Relaxed surfaces of Fe2Co13 (P-1)

Miller indices refer to the conventional cell with roughly a = 4.3 Å, b = 5.6 Å, c = 7.5 Å, alpha = 102.9°, beta = 106.5°, gamma = 97.7°. A slab's termination, or an adsorbate's site, needn't be the most stable one. Unless it was free, the lattice is the bulk crystal's, which may come from another functional.

A (-113) slab with O added as an adsorbate (Co65Fe10O, net moment 137.9 μB), relaxed in RPBE with the first 45 atoms held:
76
Lattice="6.6784 0 0 -2.3902 12.3946 0 0 0 22.4221" pbc="T T F"
Fe 2.827 0.575 5.84
Fe 2.87 12.113 5.812
Co 0.459 1.403 5.904
Co 4.776 2.233 5.896
Co 2.402 3.07 5.899
Co 0.011 3.871 5.878
Co 4.301 4.707 5.874
Co 1.914 5.522 5.887
Co -0.47 6.341 5.893
Co 3.819 7.171 5.884
Co 1.43 8 5.882
Co -0.952 8.821 5.888
Co 3.344 9.627 5.895
Co 0.949 10.467 5.895
Co -1.438 11.28 5.9
Co 1.419 0.249 7.909
Co 5.706 1.077 7.898
Co 3.341 1.914 7.91
Fe 0.977 2.744 7.901
Fe 5.222 3.613 7.895
Co 2.855 4.442 7.877
Co 0.495 5.265 7.876
Co 4.791 6.104 7.871
Co 2.393 6.914 7.855
Co 0.003 7.734 7.864
Co 4.304 8.54 7.879
Co 1.907 9.364 7.886
Co -0.481 10.19 7.886
Co 3.812 11.005 7.89
Co 1.425 11.836 7.898
Co -1.434 7.458 9.95
Co -1.905 9.933 9.944
Co 2.381 10.76 9.944
Co 0 0 9.961
Co 4.282 0.825 9.962
Co 1.908 1.635 9.978
Co 6.194 2.462 9.978
Co 3.794 3.276 9.966
Co 1.41 4.109 9.97
Co 5.722 4.936 9.972
Fe 3.36 5.769 9.958
Fe 0.928 6.626 9.964
Co 2.878 8.286 9.952
Co 0.494 9.119 9.956
Co 0.006 11.569 9.96
Co 0.479 1.383 12.044
Co 4.772 2.212 12.019
Co 2.382 3.037 12.023
Co -0.011 3.856 12.036
Co -0.502 6.295 12.047
Co 3.797 7.131 12.042
Co 1.435 7.948 12.029
Fe -0.928 8.797 12.04
Fe 3.315 9.646 11.994
Co 2.858 12.147 12.02
Co 2.861 0.555 12.058
Co 4.29 4.666 12.057
Co 1.897 5.481 12.061
Co 0.944 10.485 12.052
Co -1.409 11.32 12.059
Co 5.72 1.14 14.008
Co 3.355 1.983 13.997
Co 0.951 2.787 14.017
Co 5.255 3.588 14.024
Co 2.864 4.409 14.032
Co 0.477 5.227 14.032
Co 4.766 6.061 14.03
Co 2.375 6.863 14.026
Co 0.001 7.681 14.036
Co 4.287 8.514 14.024
Co 1.92 9.286 13.984
Co 3.81 10.984 13.979
Fe 1.385 0.326 14.206
Co -0.495 10.111 14.151
Fe 1.507 11.833 14.177
O 0.014 11.565 15.285

A (-113) slab with O added as an adsorbate (Co65Fe10O, net moment 137.8 μB), relaxed in RPBE with the first 45 atoms held:
76
Lattice="6.6784 0 0 -2.3902 12.3946 0 0 0 22.4221" pbc="T T F"
Fe 2.827 0.575 5.84
Fe 2.87 12.113 5.812
Co 0.459 1.403 5.904
Co 4.776 2.233 5.896
Co 2.402 3.07 5.899
Co 0.011 3.871 5.878
Co 4.301 4.707 5.874
Co 1.914 5.522 5.887
Co -0.47 6.341 5.893
Co 3.819 7.171 5.884
Co 1.43 8 5.882
Co -0.952 8.821 5.888
Co 3.344 9.627 5.895
Co 0.949 10.467 5.895
Co -1.438 11.28 5.9
Co 1.419 0.249 7.909
Co 5.706 1.077 7.898
Co 3.341 1.914 7.91
Fe 0.977 2.744 7.901
Fe 5.222 3.613 7.895
Co 2.855 4.442 7.877
Co 0.495 5.265 7.876
Co 4.791 6.104 7.871
Co 2.393 6.914 7.855
Co 0.003 7.734 7.864
Co 4.304 8.54 7.879
Co 1.907 9.364 7.886
Co -0.481 10.19 7.886
Co 3.812 11.005 7.89
Co 1.425 11.836 7.898
Co -1.434 7.458 9.95
Co -1.905 9.933 9.944
Co 2.381 10.76 9.944
Co 0 0 9.961
Co 4.282 0.825 9.962
Co 1.908 1.635 9.978
Co 6.194 2.462 9.978
Co 3.794 3.276 9.966
Co 1.41 4.109 9.97
Co 5.722 4.936 9.972
Fe 3.36 5.769 9.958
Fe 0.928 6.626 9.964
Co 2.878 8.286 9.952
Co 0.494 9.119 9.956
Co 0.006 11.569 9.96
Co 0.478 1.381 12.029
Co 4.756 2.202 12.044
Co 2.394 3.02 12.049
Co -0.012 3.854 12.033
Co 4.288 4.66 12.047
Co -0.502 6.288 12.05
Co 3.793 7.126 12.045
Co 1.433 7.949 12.041
Fe -0.935 8.778 12.014
Fe 3.313 9.645 12.018
Co 0.956 10.48 12.016
Co -1.422 11.321 12.022
Co 2.866 12.137 12.019
Co 2.861 0.551 12.067
Co 1.897 5.477 12.061
Co 5.767 1.111 13.992
Co 0.922 2.805 14.002
Co 5.244 3.589 14.015
Co 2.865 4.415 14.026
Co 0.479 5.237 14.032
Co 4.762 6.054 14.027
Co 2.375 6.877 14.033
Co -0.007 7.684 14.04
Co 4.28 8.513 14.037
Co 1.897 9.314 14.015
Co -0.489 10.126 13.987
Co 3.835 10.971 14.004
Co 3.364 1.996 14.121
Fe 1.394 0.269 14.19
Fe 1.488 11.796 14.178
O 2.891 0.552 15.287
